Relaxed structures: Fddd TiGe2(010) on C2/c Nb2O5(100)

4 cells of TiGe2(010) on 3 of Nb2O5(100), with [101] along [010]; the film is strained by −3.3% and −4.5% in the plane and +2.2% along its normal. The learned potential PET-MAD placed the film on the substrate, for up to three pairs of terminations. DFT then relaxed up to 6 Å on each side of the interface, with the rest of the substrate held and the rest of the film rigid, and the same atoms of each slab alone.

The interface (48 Ge, 36 Nb, 90 O and 24 Ti atoms), relaxed in r2SCAN+rVV10:
198
Lattice="4.868 0 0 0 16.6342 0 0 0 44.8" pbc="T T F"
O 4.728 2.349 6.713
O 0.142 5.122 6.716
O 4.728 7.894 6.713
O 0.142 10.666 6.716
O 4.728 13.438 6.713
O 0.142 16.211 6.716
Nb 3.782 0.767 7.514
O 2.331 2.125 7.498
Nb 1.077 3.539 7.513
O 2.537 4.896 7.495
Nb 3.782 6.312 7.514
O 2.331 7.67 7.498
Nb 1.077 9.084 7.513
O 2.537 10.441 7.495
Nb 3.782 11.857 7.514
O 2.331 13.214 7.498
Nb 1.077 14.629 7.513
O 2.537 15.986 7.495
O 4.353 0.87 9.305
O 0.513 3.641 9.305
O 4.353 6.415 9.305
O 0.513 9.186 9.305
O 4.353 11.959 9.305
O 0.513 14.73 9.305
O 2.152 0.005 10.641
O 2.714 2.777 10.641
O 2.152 5.55 10.641
O 2.714 8.322 10.641
O 2.152 11.095 10.641
O 2.714 13.867 10.641
Nb 3.685 1.32 11.042
Nb 1.184 4.093 11.043
Nb 3.685 6.865 11.042
Nb 1.184 9.637 11.043
Nb 3.685 12.41 11.042
Nb 1.184 15.182 11.043
O 0.352 2.2 11.848
O 4.516 4.972 11.848
O 0.352 7.744 11.848
O 4.516 10.517 11.848
O 0.352 13.289 11.848
O 4.516 16.061 11.848
O 2.786 1.142 12.94
O 2.082 3.915 12.94
O 2.786 6.687 12.94
O 2.082 9.459 12.94
O 2.786 12.232 12.94
O 2.082 15.004 12.94
Nb 1.259 2.033 13.755
Nb 3.609 4.805 13.755
Nb 1.259 7.578 13.755
Nb 3.609 10.35 13.755
Nb 1.259 13.122 13.755
Nb 3.609 15.895 13.755
O 0.276 0.571 14.137
O 4.592 3.344 14.137
O 0.276 6.116 14.137
O 4.592 8.888 14.137
O 0.276 11.661 14.137
O 4.592 14.433 14.137
O 1.948 2.5 15.477
O 2.92 5.272 15.477
O 1.948 8.045 15.477
O 2.92 10.817 15.477
O 1.948 13.589 15.477
O 2.92 16.362 15.477
O 4.592 1.657 16.816
O 0.276 4.429 16.816
O 4.592 7.201 16.816
O 0.276 9.974 16.816
O 4.592 12.746 16.816
O 0.276 15.518 16.816
Nb 3.609 0.195 17.199
Nb 1.259 2.967 17.199
Nb 3.609 5.739 17.199
Nb 1.259 8.512 17.199
Nb 3.609 11.284 17.199
Nb 1.259 14.057 17.199
O 2.082 1.086 18.014
O 2.786 3.858 18.014
O 2.082 6.63 18.014
O 2.786 9.403 18.014
O 2.082 12.175 18.014
O 2.786 14.947 18.014
O 4.517 0.025 19.103
O 0.346 2.808 19.105
O 4.524 5.577 19.114
O 0.352 8.342 19.096
O 4.526 11.126 19.109
O 0.345 13.892 19.119
Nb 1.183 0.935 19.892
Nb 3.69 3.71 19.928
Nb 1.191 6.483 19.896
Nb 3.684 9.256 19.883
Nb 1.179 12.035 19.94
Nb 3.685 14.801 19.916
O 2.688 2.258 20.331
O 2.177 5.027 20.325
O 2.694 7.8 20.327
O 2.187 10.58 20.335
O 2.69 13.344 20.333
O 2.172 16.114 20.332
O 0.443 1.368 21.618
O 4.432 9.677 21.62
O 4.387 4.098 21.704
O 0.465 6.892 21.669
O 0.487 12.4 21.736
O 4.393 15.2 21.683
O 2.627 5.907 23.238
O 2.597 0.378 23.287
Nb 1.148 1.631 23.333
O 2.128 3.231 23.302
O 2.235 8.681 23.292
Nb 3.678 9.902 23.308
O 2.671 11.479 23.316
O 2.286 14.149 23.255
Nb 3.711 4.337 23.44
Nb 1.141 7.094 23.38
Nb 3.663 15.419 23.393
Nb 1.108 12.604 23.491
O 0.142 0.057 24.215
O 4.487 2.589 24.238
O 0.193 5.561 24.349
O 4.689 8.34 24.254
O 0.26 10.912 24.352
O 4.789 13.947 24.388
Ti 4.265 1.095 25.674
Ti 0.285 9.432 25.782
Ge 2.595 4.953 26.094
Ge 2.601 13.169 26.079
Ti 0.169 5.611 26.331
Ti 0.207 14.212 26.335
Ge 2.47 15.681 26.395
Ge 1.837 1.629 26.512
Ge 2.667 9.913 26.633
Ge 1.876 7.454 26.801
Ge 4.231 3.272 27.149
Ge 4.437 11.857 27.109
Ge 4.239 7.851 27.773
Ge 4.279 16.244 27.982
Ge 1.602 3.813 28.128
Ge 1.81 12.1 28.223
Ti 2.865 5.888 28.778
Ti 0.499 10.018 28.782
Ti 2.91 14.23 28.794
Ti 0.459 1.703 28.875
Ge 0.412 5.828 29.434
Ge 0.459 14.197 29.372
Ge 2.887 1.649 29.536
Ge 2.921 9.936 29.557
Ge 4.118 12.098 30.13
Ge 4.08 3.765 30.193
Ge 1.653 7.892 30.169
Ge 1.66 16.221 30.176
Ti 4.095 7.896 30.801
Ti 4.092 16.214 30.845
Ti 1.657 3.739 30.9
Ti 1.682 12.054 30.889
Ge 0.438 1.667 31.655
Ge 2.873 5.826 31.655
Ge 0.438 9.984 31.655
Ge 2.873 14.143 31.655
Ge 2.872 1.667 32.349
Ge 0.438 5.825 32.349
Ge 2.872 9.984 32.349
Ge 0.438 14.142 32.349
Ti 4.09 3.747 33.123
Ti 1.656 7.905 33.123
Ti 4.09 12.064 33.123
Ti 1.656 16.223 33.123
Ge 1.655 3.743 33.841
Ge 4.089 7.902 33.841
Ge 1.655 12.06 33.841
Ge 4.089 16.219 33.841
Ge 0.439 1.663 34.542
Ge 2.873 5.822 34.542
Ge 0.439 9.98 34.542
Ge 2.873 14.139 34.542
Ti 2.875 1.665 35.198
Ti 0.441 5.824 35.198
Ti 2.875 9.982 35.198
Ti 0.441 14.141 35.198
Ge 4.095 3.745 36.14
Ge 1.661 7.903 36.14
Ge 4.095 12.062 36.14
Ge 1.661 16.22 36.14
Ge 1.663 3.733 36.73
Ge 4.097 7.892 36.73
Ge 1.663 12.05 36.73
Ge 4.097 16.209 36.73
Ti 0.433 1.663 37.343
Ti 2.867 5.821 37.343
Ti 0.433 9.98 37.343
Ti 2.867 14.138 37.343
Ge 2.863 1.628 38.112
Ge 0.429 5.787 38.112
Ge 2.863 9.945 38.112
Ge 0.429 14.104 38.112

The strained slab of Fddd TiGe2(010) alone (48 Ge and 24 Ti atoms), relaxed in r2SCAN+rVV10:
72
Lattice="4.868 0 0 0 16.6342 0 0 0 25.6" pbc="T T F"
Ge 0.547 1.702 6.713
Ge 2.981 5.858 6.712
Ge 0.547 10.017 6.713
Ge 2.98 14.175 6.713
Ti 2.974 1.632 7.47
Ti 0.54 5.79 7.47
Ti 2.974 9.949 7.47
Ti 0.54 14.107 7.47
Ge 4.153 3.734 8.024
Ge 1.72 7.892 8.022
Ge 4.154 12.051 8.023
Ge 1.72 16.21 8.021
Ge 1.728 3.703 8.662
Ge 4.162 7.862 8.661
Ge 1.728 12.02 8.661
Ge 4.162 16.179 8.661
Ti 0.516 1.627 9.598
Ti 2.95 5.786 9.597
Ti 0.516 9.944 9.597
Ti 2.95 14.103 9.597
Ge 2.952 1.635 10.261
Ge 0.518 5.794 10.261
Ge 2.952 9.952 10.26
Ge 0.518 14.111 10.26
Ge 4.17 3.713 10.979
Ge 1.736 7.871 10.979
Ge 4.17 12.03 10.979
Ge 1.736 16.188 10.979
Ti 1.736 3.713 11.665
Ti 4.17 7.872 11.665
Ti 1.736 12.031 11.665
Ti 4.17 16.189 11.665
Ge 0.519 1.634 12.453
Ge 2.953 5.792 12.453
Ge 0.519 9.951 12.453
Ge 2.953 14.109 12.453
Ge 2.953 1.633 13.147
Ge 0.518 5.792 13.147
Ge 2.953 9.95 13.147
Ge 0.518 14.109 13.147
Ti 4.17 3.713 13.921
Ti 1.736 7.872 13.921
Ti 4.17 12.03 13.921
Ti 1.736 16.189 13.921
Ge 1.735 3.71 14.639
Ge 4.169 7.868 14.639
Ge 1.735 12.027 14.639
Ge 4.169 16.185 14.639
Ge 0.519 1.63 15.34
Ge 2.953 5.788 15.34
Ge 0.519 9.947 15.34
Ge 2.953 14.105 15.34
Ti 2.955 1.632 15.996
Ti 0.521 5.79 15.996
Ti 2.955 9.949 15.996
Ti 0.521 14.107 15.996
Ge 4.175 3.711 16.938
Ge 1.741 7.87 16.938
Ge 4.175 12.028 16.938
Ge 1.741 16.187 16.938
Ge 1.743 3.7 17.527
Ge 4.177 7.858 17.527
Ge 1.743 12.017 17.527
Ge 4.177 16.175 17.527
Ti 0.513 1.629 18.141
Ti 2.947 5.788 18.141
Ti 0.513 9.946 18.141
Ti 2.947 14.105 18.141
Ge 2.943 1.595 18.91
Ge 0.509 5.754 18.91
Ge 2.943 9.912 18.91
Ge 0.509 14.071 18.91
